Relaxed surfaces of Cu2ZnGeS4 (Pmn21)

Miller indices refer to the conventional cell with roughly a = 7.4 Å, b = 6.5 Å, c = 6.2 Å. A slab's termination, or an adsorbate's site, needn't be the most stable one. Unless it was free, the lattice is the bulk crystal's, which may come from another functional.

A (013) slab (24 Cu, 12 Ge, 48 S and 12 Zn atoms), relaxed in r2SCAN+rVV10 with the first 38 atoms held:
96
Lattice="7.3799 0 0 0 20.3127 0 0 0 25.677" pbc="T T F"
Cu 1.852 20.195 10.665
Cu 5.528 20.195 10.665
S 1.886 2.167 10.792
S 5.494 2.167 10.792
Cu 1.838 9.055 10.978
Cu 5.542 9.055 10.978
S 0 10.342 11.399
S 3.69 10.255 11.52
Zn 0 17.218 11.663
Ge 3.69 17.153 11.684
S 3.69 19.387 11.752
S 0 19.528 11.8
Zn 3.69 5.912 12.028
Ge 0 5.977 12.008
S 1.804 7.262 12.4
S 5.576 7.262 12.4
Cu 1.852 14.044 12.619
Cu 5.528 14.044 12.619
S 1.886 16.33 12.746
S 5.494 16.33 12.746
Cu 1.838 2.905 12.931
Cu 5.542 2.905 12.931
S 0 4.192 13.352
S 3.69 4.105 13.473
Ge 3.69 11.002 13.638
Zn 0 11.068 13.617
S 3.69 13.236 13.705
S 0 13.377 13.754
Ge 0 20.14 13.961
Zn 3.69 20.074 13.982
S 1.804 1.112 14.354
S 5.576 1.112 14.354
Cu 1.852 7.894 14.573
Cu 5.528 7.894 14.573
S 1.886 10.18 14.7
S 5.494 10.18 14.7
Cu 1.838 17.068 14.885
Cu 5.542 17.068 14.885
Ge 3.69 9.251 7.229
S 0 2.796 7.304
Cu 1.543 1.308 7.646
Cu 5.837 1.308 7.646
S 3.69 2.208 7.575
Ge 0 18.09 7.593
S 3.69 11.438 7.704
S 0 11.599 7.879
Zn 0 9.411 8.334
S 1.694 19.556 8.455
S 5.686 19.556 8.455
Zn 3.69 18.591 8.62
S 1.962 8.411 8.779
S 5.418 8.411 8.779
Cu 1.888 6.293 9.222
Cu 5.492 6.293 9.222
S 0 16.576 9.414
S 3.69 16.452 9.513
Zn 0 2.956 9.576
Cu 1.77 15.299 9.6
Cu 5.61 15.299 9.6
Ge 3.69 2.897 9.656
S 3.69 5.169 9.779
S 0 5.317 9.86
Zn 3.69 11.921 9.864
Ge 0 12.114 9.975
S 1.847 13.312 10.486
S 5.533 13.312 10.486
S 0 18.379 15.338
S 3.69 18.291 15.457
Ge 3.69 4.796 15.643
Zn 0 4.867 15.616
S 3.69 7.076 15.578
S 0 7.257 15.639
Ge 0 13.832 15.961
Zn 3.69 13.612 16.058
S 1.835 15.118 16.18
S 5.545 15.118 16.18
Cu 1.828 1.773 16.603
Cu 5.552 1.773 16.603
S 1.895 4.117 16.728
S 5.485 4.117 16.728
Cu 1.901 10.995 16.885
Cu 5.479 10.995 16.885
S 0 12.159 17.36
Zn 3.69 8.287 17.497
Cu 1.685 16.636 17.642
Cu 5.695 16.636 17.642
Ge 3.69 19.183 17.6
Zn 0 19.353 17.607
S 3.69 1.072 17.652
S 3.69 12.049 17.654
S 0 1.267 17.752
Ge 0 7.983 17.751
S 1.771 9.174 18.347
S 5.609 9.174 18.347
S 1.89 18.441 18.739
S 5.49 18.441 18.739

A (013) slab (24 Cu, 12 Ge, 48 S and 12 Zn atoms), relaxed in r2SCAN+rVV10 with the first 38 atoms held:
96
Lattice="7.3799 0 0 0 20.3127 0 0 0 25.7191" pbc="T T F"
S 0 2.33 10.713
S 3.69 2.243 10.834
Ge 3.69 9.141 10.998
Zn 0 9.206 10.977
S 3.69 11.375 11.066
S 0 11.516 11.115
Zn 3.69 18.212 11.343
Ge 0 18.278 11.322
S 1.804 19.562 11.715
S 5.576 19.562 11.715
Cu 1.852 6.032 11.934
Cu 5.528 6.032 11.934
S 1.886 8.318 12.06
S 5.494 8.318 12.06
Cu 1.838 15.206 12.246
Cu 5.542 15.206 12.246
S 0 16.492 12.667
S 3.69 16.405 12.788
Zn 0 3.056 12.931
Ge 3.69 2.99 12.952
S 3.69 5.224 13.02
S 0 5.365 13.069
Ge 0 12.127 13.276
Zn 3.69 12.062 13.297
S 1.804 13.412 13.668
S 5.576 13.412 13.668
Cu 1.852 20.195 13.887
Cu 5.528 20.195 13.887
S 1.886 2.167 14.014
S 5.494 2.167 14.014
Cu 1.838 9.055 14.199
Cu 5.542 9.055 14.199
S 0 10.342 14.621
S 3.69 10.255 14.742
Zn 0 17.218 14.885
Ge 3.69 17.153 14.906
S 3.69 19.387 14.974
S 0 19.528 15.022
Ge 3.69 1.237 6.52
S 3.69 3.411 7.029
Ge 0 10.271 6.995
S 0 3.589 7.198
Zn 0 1.403 7.652
S 1.717 11.699 7.711
S 5.663 11.699 7.711
Zn 3.69 10.683 7.912
S 1.955 0.37 8.062
S 5.425 0.37 8.062
Ge 3.69 15.08 8.573
Cu 1.939 18.576 8.578
Cu 5.441 18.576 8.578
S 0 8.602 8.74
S 3.69 8.488 8.821
Cu 1.771 7.33 8.912
Cu 5.609 7.33 8.912
S 0 17.594 9.145
Zn 3.69 3.916 9.187
S 3.69 17.398 9.162
Ge 0 4.109 9.292
Zn 0 15.315 9.632
S 1.845 5.325 9.789
S 5.535 5.325 9.789
Cu 1.835 12.143 9.912
Cu 5.545 12.143 9.912
S 1.986 14.423 10.116
S 5.394 14.423 10.116
Cu 1.847 1.049 10.228
Cu 5.533 1.049 10.228
Ge 0 5.806 15.277
Zn 3.69 5.614 15.35
S 1.829 7.103 15.485
S 5.551 7.103 15.485
Cu 1.815 13.93 15.905
Cu 5.565 13.93 15.905
S 1.887 16.29 15.934
S 5.493 16.29 15.934
Cu 1.857 2.918 16.238
Cu 5.523 2.918 16.238
S 0 4.12 16.666
S 3.69 4.008 16.862
Ge 3.69 11.109 16.912
Zn 0 11.271 16.923
Cu 1.676 8.578 16.983
Cu 5.704 8.578 16.983
S 3.69 13.311 16.957
S 0 13.502 17.076
Ge 0 20.171 17.245
Zn 3.69 20.056 17.367
S 1.794 1.091 17.639
S 5.586 1.091 17.639
Cu 1.95 17.527 17.8
Cu 5.43 17.527 17.8
S 1.894 10.385 18.065
S 5.486 10.385 18.065
S 0 18.336 18.524
S 3.69 18.307 18.833

A (113) slab (24 Cu, 12 Ge, 48 S and 12 Zn atoms), relaxed in r2SCAN+rVV10 with the first 36 atoms held:
96
Lattice="9.8034 0 0 2.94 15.8181 0 0 0 25.2805" pbc="T T F"
Cu 7.687 1.553 10.542
S 9.069 3.375 10.656
Cu 3.586 8.739 10.847
S 2.837 10.883 10.898
Ge 4.192 0.463 11.056
S 5.58 2.214 11.122
S 9.167 9.838 11.266
Zn 9.814 7.583 11.389
Cu 3.611 15.125 11.49
S 2.106 1.087 11.621
S 5.694 8.694 11.725
Cu 6.354 6.509 11.788
Zn 9.955 14.091 11.981
S 8.436 0.093 12.113
S 2.204 7.55 12.231
Ge 2.834 5.392 12.314
Cu 6.379 12.896 12.431
S 7.762 14.717 12.544
Cu 9.142 4.263 12.736
S 8.393 6.408 12.786
Ge 2.884 11.805 12.945
S 4.272 13.556 13.011
S 4.919 5.362 13.155
Zn 5.566 3.107 13.278
Cu 9.167 10.65 13.379
S 10.602 12.429 13.51
S 1.446 4.218 13.614
Cu 2.106 2.034 13.677
Zn 5.707 9.615 13.869
S 7.129 11.436 14.002
S 7.76 3.074 14.12
Ge 8.389 0.917 14.202
Cu 2.131 8.42 14.32
S 3.514 10.241 14.433
Cu 7.834 15.606 14.625
S 4.145 1.932 14.675
S 8.532 4.316 6.96
S 4.091 11.278 7.342
Cu 8.166 2.322 7.531
S 4.078 2.814 7.5
S 10.382 10.155 7.53
S 2.012 2.152 7.776
Ge 2.666 9.84 7.94
Zn 5.44 1.142 8.112
Ge 11.3 14.085 8.055
Cu 9.085 8.574 8.242
S 6.943 9.182 8.309
S 7.574 0.542 8.487
Cu 1.935 0.129 8.557
S 3.409 7.848 8.659
Zn 5.686 7.414 8.861
Ge 8.411 4.856 9.042
S 7.025 15.312 9.029
Cu 2.008 6.278 9.215
S 9.682 6.719 9.243
S 3.507 14.408 9.328
Cu 4.829 3.64 9.468
Zn 4.227 12.22 9.462
Cu 7.947 13.358 9.572
S 6.287 5.422 9.73
Cu 10.709 10.845 9.706
S 10.09 13.12 9.844
Zn 1.428 2.696 9.977
S 2.866 4.546 10.256
Ge 7.078 9.9 10.424
S 6.392 12.027 10.358
S 9.823 9.06 14.838
Ge 8.463 7.256 14.897
S 0.68 0.809 15.006
Cu 4.855 6.051 15.313
S 6.315 7.864 15.315
Zn 4.036 14.263 15.282
S 9.962 15.546 15.524
Cu 10.683 13.314 15.655
Zn 1.433 5.161 15.844
S 6.36 14.296 15.827
S 2.884 6.988 15.865
Ge 7.089 12.185 16.15
Cu 7.746 3.826 16.353
S 9.061 5.794 16.411
Cu 0.599 2.198 16.72
Ge 4.221 2.969 16.74
Zn 10.163 10.315 16.724
Cu 3.602 11.066 16.713
S 5.658 4.63 16.825
S 2.807 13.185 16.765
Cu 5.741 9.223 16.91
S 9.126 12.302 17.034
Zn 7.001 1.231 17.314
Cu 7.041 15.631 17.303
S 2.181 3.596 17.39
Ge 3.608 8.311 17.636
S 5.742 11.242 17.619
S 8.626 2.546 17.967
S 2.107 9.92 18.069
S 4.926 1.487 18.303

A (012) slab (16 Cu, 8 Ge, 32 S and 8 Zn atoms), relaxed in r2SCAN+rVV10 with the first 22 atoms held:
64
Lattice="7.3799 0 0 0 14.2966 0 0 0 25.2436" pbc="T T F"
S 3.69 11.327 11.033
S 0 11.473 11.061
Zn 0 9.167 11.241
Ge 3.69 9.105 11.271
Cu 1.838 0.987 11.677
Cu 5.542 0.987 11.677
S 0 2.319 11.919
S 3.69 2.249 12.051
S 1.886 8.435 12.435
S 5.494 8.435 12.435
Cu 1.852 6.153 12.622
Cu 5.528 6.153 12.622
Zn 3.69 12.313 13.148
Ge 0 12.375 13.119
S 1.804 13.701 13.332
S 5.576 13.701 13.332
S 3.69 5.501 13.808
S 0 5.648 13.837
Zn 0 3.341 14.017
Ge 3.69 3.279 14.046
Cu 1.838 9.458 14.453
Cu 5.542 9.458 14.453
Ge 0.008 9.71 7.162
S 1.718 11.217 7.672
S 5.661 11.202 7.664
Ge 3.754 0.426 8.042
Zn 3.687 10.228 8.012
S 3.978 2.792 8.133
Cu 1.892 2.944 8.082
S 7.181 2.989 8.292
Zn 0.003 0.805 9.078
S 0.006 8.278 9.096
S 3.686 8.173 9.196
Cu 1.771 7.037 9.449
Cu 5.61 7.056 9.439
S 1.998 14.25 9.661
S 5.417 14.206 9.687
Cu 5.548 11.935 9.79
Cu 1.832 11.976 9.795
Zn 3.711 3.686 10.218
Ge 7.351 3.914 10.326
S 1.843 5.156 10.563
S 5.519 5.189 10.58
S 0.004 10.811 14.704
S 3.692 10.739 14.825
S 1.885 2.575 15.192
S 5.493 2.573 15.194
Cu 1.819 0.216 15.487
Cu 5.549 0.205 15.497
Ge 0.081 6.51 15.944
S 5.552 7.715 15.978
Zn 3.564 6.394 16.077
S 1.777 7.894 16.157
S 3.677 14.028 16.615
S 7.378 14.23 16.687
Cu 2.018 4.03 16.894
Cu 5.364 4.051 16.879
Ge 3.625 11.816 16.915
Zn 0.078 11.985 16.934
Cu 5.657 9.394 17.247
S 0.004 4.909 17.471
S 3.688 5.013 17.873
S 1.899 11.088 17.992
S 5.48 11.321 18.102

A (112) slab (32 Cu, 16 Ge, 64 S and 16 Zn atoms), relaxed in r2SCAN+rVV10 with the first 44 atoms held:
128
Lattice="11.5727 0 0 2.2157 19.4812 0 0 0 24.5327" pbc="T T F"
S 0.577 0.673 10.776
Zn 5.844 9.191 10.808
S 1.685 10.414 10.776
Zn 6.952 18.932 10.808
Cu 10.502 2.252 10.963
S 6.346 3.414 10.956
Cu 11.61 11.992 10.963
S 7.454 13.155 10.956
Cu 4.141 3 11.378
S 11.482 4.261 11.426
Cu 5.249 12.741 11.378
S 12.59 14.002 11.426
Ge 9.912 5.837 11.649
S 5.702 7 11.644
Ge 11.02 15.577 11.649
S 6.81 16.741 11.644
Ge 3.53 6.613 12.079
S 10.851 7.829 12.104
Ge 4.637 16.354 12.079
S 11.959 17.569 12.104
Cu 9.248 9.455 12.266
Cu 10.356 19.196 12.266
S 3.974 0.968 12.379
S 5.081 10.708 12.379
Cu 1.779 0.463 12.682
Cu 2.887 10.204 12.682
S 9.243 1.641 12.752
S 10.351 11.381 12.752
Zn 7.598 3.259 12.92
S 3.401 4.529 12.914
Zn 8.705 12.999 12.92
S 4.509 14.269 12.914
Zn 1.138 4.135 13.406
S 8.551 5.358 13.374
Zn 2.246 13.875 13.406
S 9.659 15.098 13.374
Cu 6.904 6.936 13.561
S 2.748 8.099 13.555
Cu 8.012 16.677 13.561
S 3.856 17.839 13.555
Cu 12.115 7.685 13.976
S 7.884 8.946 14.024
Cu 13.223 17.426 13.976
S 8.991 18.686 14.024
S 0.596 2.025 7.255
S 1.695 11.68 7.328
S 6.166 2.204 7.458
S 7.098 11.753 7.539
S 11.88 4.177 7.583
S 12.976 13.828 7.588
S 6.672 15.613 7.84
Cu 4.767 0.682 7.903
Cu 10.55 0.707 7.926
S 5.454 5.909 7.929
Cu 11.588 10.397 8.011
S 11.31 8.235 8.082
S 12.406 18.042 8.063
Zn 4.715 3.88 8.208
Zn 5.918 13.567 8.16
Zn 9.954 4.34 8.73
S 4.615 9.464 8.74
Zn 11.038 14.028 8.721
Cu 4.052 7.334 8.824
Cu 5.091 16.683 8.823
S 5.475 18.979 8.772
Ge 1.87 1.283 9.054
S 9.27 2.192 9.069
Ge 3.076 11.01 9.095
S 10.327 11.906 9.098
Cu 9.412 8.194 9.172
Cu 10.512 17.867 9.162
Ge 8.122 11.638 9.421
Ge 7.108 1.914 9.476
S 2.949 3.189 9.546
S 4.077 12.96 9.534
Cu 1.285 4.728 9.594
Cu 2.368 14.43 9.579
S 8.748 6.005 9.713
S 9.859 15.718 9.714
Cu 6.413 5.508 9.937
Cu 7.466 15.247 9.93
S 2.346 6.693 10.146
Zn 12.233 8.345 10.148
Zn 13.293 18.102 10.14
S 3.387 16.415 10.186
S 8.084 9.549 10.32
S 9.198 19.278 10.269
S 0.995 1.94 14.206
S 2.087 11.673 14.212
Ge 5.18 0.758 14.301
Ge 6.256 10.495 14.31
S 6.044 2.83 14.64
Ge 10.399 1.537 14.715
Ge 11.478 11.409 14.699
S 7.095 12.599 14.657
Cu 4.408 4.461 14.955
S 11.94 5.644 14.976
S 13.076 15.363 14.999
Cu 5.362 14.211 15.061
S 6.757 16.051 15.336
Cu 9.73 5.085 15.446
S 5.715 6.289 15.355
S 11.26 9.284 15.459
Cu 10.794 14.847 15.486
Zn 4.034 7.907 15.582
Zn 5.165 17.793 15.557
S 12.614 18.97 15.59
Zn 10.497 18.221 15.662
Cu 2.553 2.134 15.799
Zn 9.174 8.359 15.757
Cu 3.614 11.73 15.825
Cu 7.74 3.133 15.952
Cu 8.782 12.93 15.982
S 3.926 0.341 16.054
S 5.02 9.992 16.064
S 9.837 2.938 16.339
Ge 3.31 15.319 16.33
S 10.892 12.725 16.368
Cu 1.282 8.533 16.608
S 3.274 3.913 16.816
Ge 8.266 15.168 16.819
Ge 7.182 5.327 16.858
Ge 1.584 5.369 17.027
S 4.256 13.482 16.959
S 10.12 16.456 16.998
S 9.055 6.61 17.085
S 3.777 17.149 17.296
S 2.792 7.342 17.46

A (012) slab (16 Cu, 8 Ge, 32 S and 8 Zn atoms), relaxed in r2SCAN+rVV10 with the first 24 atoms held:
64
Lattice="7.3799 0 0 0 14.2966 0 0 0 24.7469" pbc="T T F"
S 3.69 2.856 10.536
S 0 3.002 10.565
Zn 0 0.696 10.744
Ge 3.69 0.634 10.774
Cu 1.838 6.812 11.181
Cu 5.542 6.812 11.181
S 0 8.144 11.422
S 3.69 8.075 11.554
S 1.886 14.26 11.938
S 5.494 14.26 11.938
Cu 1.852 11.979 12.125
Cu 5.528 11.979 12.125
Ge 0 3.904 12.622
Zn 3.69 3.842 12.651
S 1.804 5.23 12.835
S 5.576 5.23 12.835
S 3.69 11.327 13.312
S 0 11.473 13.341
Ge 3.69 9.105 13.55
Zn 0 9.167 13.52
Cu 1.838 0.987 13.957
Cu 5.542 0.987 13.957
S 0 2.319 14.198
S 3.69 2.249 14.33
Ge 0 1.148 6.568
S 1.714 2.682 7.122
S 5.666 2.682 7.122
Zn 3.69 1.722 7.456
S 3.69 8.675 7.714
S 0 8.859 7.788
Zn 0 6.811 8.596
Ge 3.69 6.761 8.56
S 0 14.121 8.595
S 3.69 13.989 8.708
Cu 1.763 12.888 8.941
Cu 5.617 12.888 8.941
S 1.902 5.636 9.172
S 5.478 5.636 9.172
Cu 1.837 3.29 9.268
Cu 5.543 3.29 9.268
Ge 0 9.716 9.78
Zn 3.69 9.66 9.827
S 1.82 11.022 10.081
S 5.56 11.022 10.081
S 1.886 8.397 14.683
S 5.494 8.397 14.683
Cu 1.786 6.036 15.005
Cu 5.594 6.036 15.005
Ge 0 12.214 15.465
S 1.821 13.53 15.493
S 5.559 13.53 15.493
Zn 3.69 12.06 15.604
S 3.69 5.59 16.125
Zn 0 3.587 16.349
S 0 5.826 16.291
Ge 3.69 3.402 16.359
Cu 2.017 9.813 16.413
Cu 5.363 9.813 16.413
Cu 1.662 0.908 16.764
Cu 5.718 0.908 16.764
S 0 10.677 17.024
S 3.69 10.763 17.436
S 1.892 2.84 17.597
S 5.488 2.84 17.597

A (103) slab (24 Cu, 12 Ge, 48 S and 12 Zn atoms), relaxed in r2SCAN+rVV10 with the first 36 atoms held:
96
Lattice="6.4531 0 0 0 22.9781 0 0 0 25.7738" pbc="T T F"
S 1.042 8.634 10.803
S 5.411 20.123 10.803
Cu 1.098 0.964 11.02
Cu 5.355 12.453 11.02
S 4.376 10.433 11.373
S 2.077 21.922 11.373
Ge 4.305 2.722 11.56
Ge 2.148 14.211 11.56
S 5.411 0.78 11.813
S 1.042 12.269 11.813
Cu 1.098 4.506 12.004
Cu 5.355 15.995 12.004
S 2.197 2.523 12.274
S 4.257 14.012 12.274
Zn 4.236 6.277 12.548
Zn 2.217 17.766 12.548
S 5.411 4.255 12.778
S 1.042 15.744 12.778
Cu 1.098 8.075 12.996
Cu 5.355 19.564 12.996
S 2.077 6.055 13.348
S 4.376 17.544 13.348
Ge 4.305 9.832 13.535
Ge 2.148 21.321 13.535
S 5.411 7.89 13.788
S 1.042 19.379 13.788
Cu 5.355 0.128 13.98
Cu 1.098 11.617 13.98
S 2.197 9.634 14.25
S 4.257 21.123 14.25
Zn 2.217 1.899 14.523
Zn 4.236 13.388 14.523
S 5.411 11.366 14.753
S 1.042 22.855 14.753
Cu 5.355 3.696 14.971
Cu 1.098 15.185 14.971
Ge 4.308 11.453 7.054
Ge 2.145 22.942 7.054
S 2.287 7.592 7.362
S 4.166 19.081 7.362
Cu 0.995 9.345 7.596
Cu 5.458 20.834 7.596
S 5.287 9.504 7.762
S 1.166 20.993 7.762
S 2.181 11.156 8.225
S 4.272 22.645 8.225
Cu 5.412 1.466 8.615
Cu 1.041 12.955 8.615
S 1.147 1.417 8.766
S 5.306 12.906 8.766
Zn 2.129 3.365 9.083
Zn 4.324 14.855 9.083
S 4.402 3.317 9.355
S 2.051 14.806 9.355
Ge 2.19 7.201 9.468
Ge 4.263 18.69 9.468
Cu 5.362 5.293 9.632
Cu 1.091 16.782 9.632
S 1.092 5.214 9.829
S 5.361 16.704 9.829
Cu 5.405 8.988 9.912
Cu 1.048 20.478 9.912
S 4.263 7.026 10.352
S 2.19 18.515 10.352
Zn 2.234 10.647 10.492
Zn 4.219 22.136 10.492
S 4.366 1.674 15.371
S 2.088 13.163 15.371
Ge 2.068 5.534 15.539
Ge 4.385 17.023 15.539
S 1.057 3.513 15.762
S 5.396 15.002 15.762
Cu 5.43 7.536 16.044
Cu 1.023 19.025 16.044
S 4.285 5.478 16.074
S 2.168 16.967 16.074
Zn 2.337 8.95 16.576
Zn 4.117 20.439 16.576
S 1.047 6.957 16.834
S 5.406 18.446 16.834
Cu 5.285 10.712 17.01
Cu 1.168 22.201 17.01
Ge 4.295 0.805 17.537
Zn 4.666 3.879 17.486
S 4.361 8.756 17.518
Ge 2.158 12.294 17.537
Zn 1.787 15.368 17.486
S 2.092 20.245 17.518
Cu 0.955 2.302 17.649
Cu 5.498 13.791 17.649
S 1 10.463 17.749
S 5.453 21.952 17.749
S 2.257 0.714 18.359
S 4.196 12.203 18.359
S 5.432 2.352 18.794
S 1.021 13.841 18.794

A (112) slab (16 Cu, 8 Ge, 32 S and 8 Zn atoms), relaxed in r2SCAN+rVV10 with the first 24 atoms held:
64
Lattice="9.8034 0 0 -1.3078 11.4986 0 0 0 24.4202" pbc="T T F"
S 9.069 0.497 10.663
Zn 0.011 4.768 10.695
S 5.694 5.92 10.844
Cu 6.379 10.18 10.85
Cu 6.354 3.775 11.265
S 4.272 10.927 11.314
S 2.204 4.874 11.531
Ge 2.884 9.189 11.536
Ge 2.834 2.76 11.967
S 0.798 9.897 11.991
Cu -0.636 8.121 12.154
S 8.393 3.839 12.266
Cu 9.142 1.715 12.569
S 7.129 8.998 12.64
S 4.919 2.868 12.801
Zn 5.707 7.181 12.808
Zn 5.566 0.664 13.294
S 3.514 7.891 13.261
S 1.446 1.815 13.442
Cu 2.131 6.076 13.448
S 0.024 6.822 13.912
Cu 0.799 11.169 13.863
S 7.76 0.77 14.13
Ge 8.44 5.085 14.134
S 7.799 0.352 7.215
S 7.115 5.712 7.426
S 4.39 11.325 7.486
S 3.35 4.707 7.856
Cu 7.958 10.329 7.899
S 0.333 10.301 7.972
Zn 5.492 4.297 8.068
S -0.12 3.505 8.628
Zn 4.418 9.372 8.607
Cu 2.057 3.174 8.709
Ge 8.324 1.797 8.978
S 6.603 8.907 8.986
Cu 0.613 8.42 9.058
Ge 7.126 6.748 9.306
S 6.279 2.56 9.44
Cu 4.969 0.728 9.483
S 2.856 8.017 9.595
Cu 3.607 5.779 9.816
S 2.892 1.564 10.036
Zn 0.13 11.205 10.039
S -0.598 6.952 10.204
S 6.293 5.697 14.533
Ge 6.957 10.131 14.583
Cu 4.862 3.878 14.838
S 2.839 11.232 14.865
S 2.893 4.957 15.24
Cu 3.597 9.086 15.333
S -0.706 10.148 15.342
Zn 1.426 3.133 15.459
Cu 7.422 2.332 15.711
Zn 0.418 8.174 15.654
S 9.053 3.888 15.889
Cu 5.781 7.321 15.872
S 5.714 9.429 16.26
Cu 1.166 0.319 16.494
S 5.546 2.818 16.698
Ge 3.659 6.521 16.743
Ge 4.267 0.986 16.911
S 2.175 8.236 16.978
S 2.172 1.966 17.329

A (212) slab (20 Cu, 10 Ge, 40 S and 10 Zn atoms), relaxed in r2SCAN+rVV10 with the first 36 atoms held:
80
Lattice="9.6065 0 0 -3.937 13.7438 0 0 0 27.3796" pbc="T T F"
Cu -1.406 6.683 11.445
Cu 1.419 13.552 11.436
Zn 6.746 3.177 11.507
Ge -0.026 10.113 11.483
S 4.303 10.263 12.034
S 5.675 13.708 12.021
S 1.412 3.527 12.057
S 2.904 6.854 12.071
Zn 1.943 1.28 12.201
Cu 3.397 4.622 12.199
Ge 4.778 8.088 12.224
Cu 6.222 11.491 12.191
S -0.5 8.329 12.742
S 0.872 11.75 12.738
S 6.215 1.368 12.848
S 7.707 4.896 12.787
Cu 8.201 0.624 13.663
Ge -0.026 4.053 13.701
Cu 1.419 7.493 13.655
Zn 2.809 10.861 13.725
S 5.675 7.648 14.239
S 2.904 0.794 14.289
S 4.303 4.203 14.253
S -2.525 11.211 14.276
Ge 4.778 2.028 14.443
Cu 6.222 5.431 14.409
Zn -1.994 8.964 14.419
Cu -0.54 12.306 14.417
S -0.5 2.269 14.961
S 0.872 5.69 14.956
S 3.77 12.58 15.006
S 2.278 9.052 15.066
Cu 1.419 1.433 15.873
Zn 2.809 4.801 15.943
Cu 4.264 8.308 15.881
Ge 5.644 11.737 15.92
S -3.631 13.501 8.333
Zn 1.04 1.817 8.441
S 2.185 3.63 8.469
Ge 4.171 2.509 9.103
S -0.222 6.106 9.575
Cu -1.885 13.013 9.641
S 2.756 12.968 9.713
S 8.204 2.54 9.766
S 1.279 9.541 9.783
Cu 0.444 3.973 9.997
Ge 8.531 0.355 10.053
Zn -2.228 8.724 10.197
Zn 1.436 7.309 10.359
Cu 2.949 10.909 10.421
S 3.438 0.702 10.545
S 5.919 7.163 10.548
S -1.91 10.91 10.515
S 4.866 4.083 10.584
S 5.603 1.535 16.479
S -0.992 8.383 16.466
S 0.347 11.908 16.479
Zn 7.495 2.906 16.568
S 7.045 5.186 16.553
Ge 0.806 9.783 16.665
Cu 2.356 12.978 16.829
Cu -0.413 6.086 16.865
S -2.971 13.29 17.128
S 3.766 6.513 17.152
S 5.152 9.981 17.212
S 2.263 2.998 17.305
Cu 6.873 8.703 17.815
Cu 4.489 2.774 17.93
Cu 8.729 0.126 18.139
Ge 0.466 4.024 18.153
Ge 5.615 5.818 18.313
Cu 2.033 7.171 18.371
Zn 3.345 10.89 18.386
S 8.632 2.355 18.665
S 1.65 9.357 18.678
S 3.003 12.989 18.988
S 0.347 5.971 19.077
Cu 6.806 3.211 19.329
S 6.42 7.388 19.51
S 4.913 4.128 19.628

A (103) slab (24 Cu, 12 Ge, 48 S and 12 Zn atoms), relaxed in r2SCAN+rVV10 with the first 36 atoms held:
96
Lattice="6.4531 0 0 0 22.9781 0 0 0 25.8033" pbc="T T F"
S 2.077 0.59 10.833
S 4.376 12.079 10.833
Ge 4.305 4.368 11.02
Ge 2.148 15.857 11.02
S 5.411 2.426 11.273
S 1.042 13.915 11.273
Cu 1.098 6.152 11.464
Cu 5.355 17.641 11.464
S 2.197 4.169 11.734
S 4.257 15.658 11.734
Zn 4.236 7.923 12.008
Zn 2.217 19.412 12.008
S 5.411 5.901 12.238
S 1.042 17.39 12.238
Cu 1.098 9.72 12.456
Cu 5.355 21.21 12.456
S 2.077 7.701 12.808
S 4.376 19.19 12.808
Ge 4.305 11.478 12.996
Ge 2.148 22.967 12.996
S 5.411 9.536 13.248
S 1.042 21.025 13.248
Cu 5.355 1.774 13.44
Cu 1.098 13.263 13.44
S 2.197 11.28 13.71
S 4.257 22.769 13.71
Zn 2.217 3.545 13.983
Zn 4.236 15.034 13.983
S 1.042 1.523 14.213
S 5.411 13.012 14.213
Cu 5.355 5.342 14.431
Cu 1.098 16.831 14.431
S 4.376 3.323 14.783
S 2.077 14.812 14.783
Ge 2.148 7.1 14.971
Ge 4.305 18.589 14.971
S 5.72 10.907 7.098
S 0.733 22.396 7.098
S 4.106 1.008 7.696
S 2.348 12.497 7.696
Ge 1.919 1.004 7.776
Ge 4.534 12.494 7.776
S 0.877 2.987 8.127
S 5.576 14.476 8.127
Cu 5.096 2.888 8.164
Cu 1.357 14.377 8.164
Ge 2.139 8.897 8.585
Ge 4.315 20.386 8.585
Zn 1.995 4.891 8.741
Zn 4.458 16.38 8.741
S 4.288 4.876 8.804
S 2.165 16.365 8.804
Cu 5.281 6.894 9.099
Cu 1.172 18.383 9.099
S 1.019 6.813 9.261
Cu 5.376 10.693 9.347
S 5.434 18.303 9.261
Cu 1.078 22.182 9.347
S 4.159 8.638 9.783
S 2.294 20.127 9.783
Zn 4.321 0.67 10.076
Zn 2.132 12.159 10.076
S 1.008 10.187 10.256
S 5.445 21.676 10.256
Cu 1.084 2.661 10.447
Cu 5.369 14.15 10.447
S 1.051 5.146 15.218
S 5.402 16.635 15.218
Cu 5.227 9.019 15.505
Cu 1.226 20.508 15.505
S 4.276 6.921 15.709
S 2.177 18.41 15.709
S 1.015 8.676 16.138
Zn 2.339 10.722 16.058
S 5.438 20.165 16.138
Zn 4.114 22.211 16.058
Cu 1.165 0.9 16.498
Cu 5.288 12.389 16.498
Ge 4.339 2.626 16.981
S 4.365 10.424 16.964
Ge 2.114 14.115 16.981
S 2.088 21.913 16.964
S 5.438 0.726 17.225
S 1.015 12.215 17.225
Cu 1.194 4.466 17.497
Cu 5.259 15.955 17.497
S 2.239 2.459 17.691
Zn 3.875 5.771 17.747
S 4.215 13.948 17.691
Zn 2.578 17.26 17.747
Cu 1.409 7.396 17.807
Cu 5.044 18.885 17.807
S 5.431 4.159 18.159
S 1.022 15.648 18.159
S 2.092 5.851 19.065
S 4.361 17.34 19.065
